Relaxed structures: I-42m Cu2ZnGeS4(001) on Cmc21 Ca3Ti2O7(110)

2 cells of Cu2ZnGeS4(001) on 1 of Ca3Ti2O7(110), with [010] along [001]; the film is strained by +3.3% and −4.3% in the plane and +0.8% along its normal. The learned potential PET-MAD placed the film on the substrate, for up to three pairs of terminations. DFT then relaxed up to 6 Å on each side of the interface, with the rest of the substrate held and the rest of the film rigid, and the same atoms of each slab alone.

The interface (24 Ca, 20 Cu, 10 Ge, 56 O, 40 S, 16 Ti and 10 Zn atoms), relaxed in r2SCAN+rVV10:
176
Lattice="5.4357 0 0 0 10.0736 0 0 0 60.48" pbc="T T F"
O 0.667 6.785 6.579
O 2.7 8.671 7.047
Ca 4.968 8.643 7.086
O 2.763 5.071 7.49
Ti 2.197 6.961 7.491
O 0.708 3.107 7.629
Ca 5.047 5.185 7.854
Ti 2.204 3.514 8.498
O 4.127 7.168 8.695
Ca 5.004 1.819 9.111
O 1.423 7.282 9.131
O 5.378 9.631 9.073
O 2.663 1.769 9.157
Ca 2.334 9.5 9.341
O 4.097 4.009 9.593
O 1.399 4.239 9.972
Ti 5.169 7.887 10.075
Ca 2.708 6.074 10.63
O 5.124 6.192 11.011
Ti 5.159 4.228 11.104
O 3.681 8.54 11.07
O 5.384 2.287 11.309
Ca 2.317 2.562 11.497
O 0.963 8.607 11.506
Ca 5.029 0.264 12.261
O 3.668 4.311 12.272
O 2.615 0.53 12.492
O 0.95 4.424 12.679
Ti 2.49 8.676 12.676
O 2.432 6.715 12.827
Ca 5.433 6.824 13.218
Ti 2.49 4.958 13.71
O 4.092 8.699 13.856
Ca 5.029 3.321 14.213
O 1.375 8.811 14.259
O 5.333 1.073 14.444
O 2.615 3.212 14.548
O 4.092 5.548 14.732
Ca 2.311 0.964 14.778
O 1.375 5.66 15.135
Ti 5.208 9.401 15.281
Ca 2.715 7.535 15.773
O 5.15 7.644 16.164
Ti 5.208 5.682 16.315
O 3.668 9.935 16.313
O 5.333 3.755 16.5
Ca 2.311 4.021 16.73
O 0.95 10.048 16.719
Ca 5.029 1.711 17.463
O 3.668 5.758 17.474
O 2.615 1.977 17.694
Ti 2.49 0.05 17.878
O 0.95 5.871 17.881
O 2.432 8.162 18.029
Ca 5.433 8.271 18.42
Ti 2.49 6.405 18.912
O 4.092 0.072 19.058
Ca 5.029 4.768 19.415
O 1.375 0.184 19.461
O 5.333 2.52 19.646
O 2.615 4.659 19.75
O 4.092 6.995 19.935
Ca 2.311 2.412 19.98
O 1.375 7.107 20.337
Ti 5.208 0.774 20.483
Ca 2.715 8.982 20.975
O 5.15 9.091 21.366
O 3.668 1.308 21.515
Ti 5.208 7.13 21.517
O 5.333 5.202 21.702
O 0.946 1.449 21.932
Ca 2.325 5.489 21.919
Ca 5.022 3.179 22.639
O 3.667 7.203 22.657
O 2.659 3.444 22.893
Ti 2.455 1.492 23.097
O 0.954 7.305 23.112
O 2.404 9.624 23.168
Ca 0.043 9.72 23.536
Ti 2.465 7.915 24.131
O 4.167 1.501 24.176
O 1.457 1.695 24.696
Ca 5.035 6.232 24.733
O 5.404 3.926 24.94
O 2.646 6.148 25.041
O 4.187 8.5 24.965
Ca 2.334 3.879 25.11
O 1.455 8.643 25.53
Ti 5.029 2.174 25.607
Ca 2.335 0.524 26.62
O 0.006 0.604 26.646
O 3.532 2.607 26.613
Ti 4.977 8.767 26.594
O 5.379 6.964 26.935
Ca 2.197 6.997 27.109
O 3.448 8.814 27.53
Cu 4.387 2.695 28.377
Cu 4.654 7.412 28.886
S 0.488 3.844 29.413
S 3.183 1.168 29.53
S 0.617 8.952 29.55
S 3.142 6.047 29.617
Zn 1.806 2.492 30.84
Ge 4.555 10.059 30.842
Ge 4.597 4.901 30.888
Zn 1.848 7.511 30.937
S 0.428 1.197 32.222
S 3.245 3.723 32.241
S 0.425 6.187 32.24
S 3.286 8.807 32.234
Cu 1.854 4.976 33.524
Cu 1.837 10.027 33.503
Cu 4.562 2.457 33.574
Cu 4.566 7.497 33.563
S 3.162 1.236 34.852
S 0.534 3.682 34.852
S 3.162 6.272 34.852
S 0.534 8.718 34.852
Ge 1.843 2.454 36.206
Zn 4.562 4.972 36.204
Ge 1.843 7.491 36.206
Zn 4.562 10.009 36.204
S 0.529 1.23 37.56
S 3.159 3.677 37.562
S 0.529 6.267 37.56
S 3.159 8.714 37.562
Cu 4.567 2.46 38.863
Cu 1.846 4.977 38.88
Cu 4.567 7.497 38.863
Cu 1.846 10.013 38.88
S 3.251 1.163 40.185
S 0.444 3.754 40.185
S 3.251 6.2 40.185
S 0.444 8.791 40.185
Zn 1.844 2.454 41.537
Ge 4.561 4.973 41.54
Zn 1.844 7.49 41.537
Ge 4.561 10.009 41.54
S 0.441 1.159 42.895
S 3.247 3.749 42.894
S 0.441 6.195 42.895
S 3.247 8.785 42.894
Cu 4.564 2.458 44.213
Cu 1.849 4.978 44.196
Cu 4.564 7.495 44.213
Cu 1.849 10.015 44.196
S 3.162 1.236 45.519
S 0.534 3.682 45.518
S 3.162 6.272 45.519
S 0.534 8.718 45.518
Ge 1.843 2.454 46.873
Zn 4.562 4.972 46.87
Ge 1.843 7.491 46.873
Zn 4.562 10.009 46.87
S 0.529 1.23 48.227
S 3.159 3.677 48.228
S 0.529 6.267 48.227
S 3.159 8.714 48.228
Cu 4.568 2.461 49.514
Cu 4.568 7.498 49.514
Cu 1.847 4.979 49.571
Cu 1.847 10.015 49.571
S 3.26 1.184 50.844
S 0.441 3.729 50.849
S 3.26 6.221 50.844
S 0.441 8.766 50.849
Ge 4.563 4.972 52.205
Ge 4.563 10.008 52.205
Zn 1.849 2.452 52.254
Zn 1.849 7.488 52.254
S 0.578 0.968 53.594
S 3.122 3.931 53.593
S 0.578 6.005 53.594
S 3.122 8.968 53.593
Cu 4.564 2.447 53.906
Cu 4.564 7.484 53.906

The slab of Cmc21 Ca3Ti2O7(110) alone (24 Ca, 56 O and 16 Ti atoms), relaxed in r2SCAN+rVV10:
96
Lattice="5.4357 0 0 0 10.0736 0 0 0 34.56" pbc="T T F"
O 0.667 6.785 6.767
O 2.7 8.671 7.234
Ca 4.968 8.643 7.273
O 2.763 5.071 7.677
Ti 2.197 6.961 7.678
O 0.708 3.107 7.816
Ca 5.047 5.185 8.041
Ti 2.204 3.514 8.685
O 4.127 7.168 8.883
O 2.663 1.769 9.345
Ca 5.004 1.819 9.298
O 1.423 7.282 9.318
O 5.378 9.631 9.261
Ca 2.334 9.5 9.528
O 4.097 4.009 9.78
O 1.399 4.239 10.159
Ti 5.169 7.887 10.262
Ca 2.708 6.074 10.817
O 5.124 6.192 11.198
Ti 5.159 4.228 11.291
O 3.681 8.54 11.257
O 5.384 2.287 11.497
Ca 2.317 2.562 11.684
O 0.963 8.607 11.693
Ca 5.029 0.264 12.448
O 3.668 4.311 12.46
O 2.615 0.53 12.679
O 0.95 4.424 12.866
Ti 2.49 8.676 12.863
O 2.432 6.715 13.014
Ca 5.433 6.824 13.405
Ti 2.49 4.958 13.898
O 4.092 8.699 14.043
Ca 5.029 3.321 14.4
O 1.375 8.811 14.446
O 5.333 1.073 14.631
O 2.615 3.212 14.735
O 4.092 5.548 14.92
Ca 2.311 0.964 14.966
O 1.375 5.66 15.322
Ti 5.208 9.401 15.468
Ca 2.715 7.535 15.961
O 5.15 7.644 16.352
Ti 5.208 5.682 16.503
O 3.668 9.935 16.5
O 5.333 3.755 16.687
Ca 2.311 4.021 16.918
O 0.95 10.048 16.906
Ca 5.029 1.711 17.65
O 3.668 5.758 17.662
O 2.615 1.977 17.881
Ti 2.49 0.05 18.065
O 0.95 5.871 18.068
O 2.432 8.162 18.216
Ca 5.433 8.271 18.607
Ti 2.49 6.405 19.1
O 4.092 0.072 19.245
O 1.375 0.184 19.648
Ca 5.029 4.768 19.602
O 5.333 2.52 19.833
O 2.615 4.659 19.937
O 4.092 6.995 20.122
Ca 2.311 2.412 20.168
O 1.375 7.107 20.525
Ti 5.208 0.774 20.67
Ca 2.715 8.982 21.163
O 5.15 9.091 21.554
O 3.668 1.308 21.702
Ti 5.208 7.13 21.705
O 5.333 5.202 21.889
O 0.947 1.463 22.085
Ca 2.339 5.497 22.086
Ca 5.044 3.183 22.883
O 3.671 7.215 22.877
O 2.671 3.469 23.062
Ti 2.441 1.526 23.259
O 0.951 7.276 23.312
O 2.392 9.629 23.361
Ca 5.434 9.748 23.751
Ti 2.444 7.928 24.299
O 4.104 1.503 24.415
O 1.358 1.751 24.766
Ca 5.05 6.327 25.043
O 5.36 3.984 25.222
Ca 2.288 3.925 25.266
O 2.647 6.195 25.316
O 4.126 8.549 25.253
O 1.393 8.659 25.673
Ti 4.915 2.235 25.884
Ca 2.324 0.564 26.497
O 3.415 2.626 26.749
O 0.057 0.681 26.888
Ti 4.902 8.876 26.891
Ca 2.236 7.206 27.297
O 5.411 7.175 27.33
O 3.372 9.057 27.796

The strained slab of I-42m Cu2ZnGeS4(001) alone (20 Cu, 10 Ge, 40 S and 10 Zn atoms), relaxed in r2SCAN+rVV10:
80
Lattice="5.4357 0 0 0 10.0736 0 0 0 38.4" pbc="T T F"
Cu 4.559 2.462 6.82
Cu 4.556 7.499 6.82
S 3.109 0.978 7.138
S 0.573 3.945 7.139
S 3.107 6.015 7.139
S 0.571 8.982 7.138
Zn 1.84 2.461 8.491
Ge 4.557 4.98 8.536
Zn 1.838 7.498 8.491
Ge 4.558 10.016 8.537
S 0.43 1.187 9.892
S 3.249 3.736 9.892
S 0.429 6.223 9.892
S 3.248 8.773 9.892
Cu 4.556 2.461 11.228
Cu 1.839 4.979 11.172
Cu 4.556 7.498 11.228
Cu 1.839 10.016 11.172
S 3.151 1.24 12.512
S 0.522 3.686 12.512
S 3.151 6.277 12.512
S 0.522 8.723 12.512
Ge 1.832 2.459 13.866
Zn 4.55 4.976 13.864
Ge 1.832 7.495 13.866
Zn 4.55 10.013 13.864
S 0.517 1.235 15.22
S 3.147 3.681 15.222
S 0.517 6.271 15.22
S 3.147 8.718 15.222
Cu 4.555 2.464 16.523
Cu 1.834 4.981 16.54
Cu 4.555 7.501 16.523
Cu 1.834 10.018 16.54
S 3.24 1.168 17.845
S 0.433 3.759 17.845
S 3.24 6.204 17.845
S 0.433 8.795 17.845
Zn 1.833 2.458 19.197
Ge 4.549 4.977 19.2
Zn 1.833 7.495 19.197
Ge 4.549 10.014 19.2
S 0.429 1.163 20.555
S 3.235 3.753 20.553
S 0.429 6.2 20.555
S 3.235 8.79 20.553
Cu 4.552 2.463 21.873
Cu 1.837 4.983 21.856
Cu 4.552 7.499 21.873
Cu 1.837 10.02 21.856
S 3.151 1.24 23.179
S 0.522 3.686 23.178
S 3.151 6.277 23.179
S 0.522 8.723 23.178
Ge 1.832 2.459 24.533
Zn 4.55 4.976 24.53
Ge 1.832 7.495 24.533
Zn 4.55 10.013 24.53
S 0.517 1.235 25.887
S 3.147 3.681 25.888
S 0.517 6.271 25.887
S 3.147 8.718 25.888
Cu 4.557 2.465 27.174
Cu 1.836 4.983 27.231
Cu 4.557 7.502 27.174
Cu 1.836 10.02 27.231
S 3.249 1.188 28.504
S 0.43 3.734 28.509
S 3.249 6.225 28.504
S 0.43 8.771 28.509
Zn 1.837 2.456 29.914
Ge 4.552 4.976 29.865
Zn 1.837 7.493 29.914
Ge 4.552 10.013 29.865
S 0.567 0.973 31.254
S 3.111 3.936 31.253
S 0.567 6.009 31.254
S 3.111 8.972 31.253
Cu 4.553 2.451 31.566
Cu 4.553 7.488 31.566
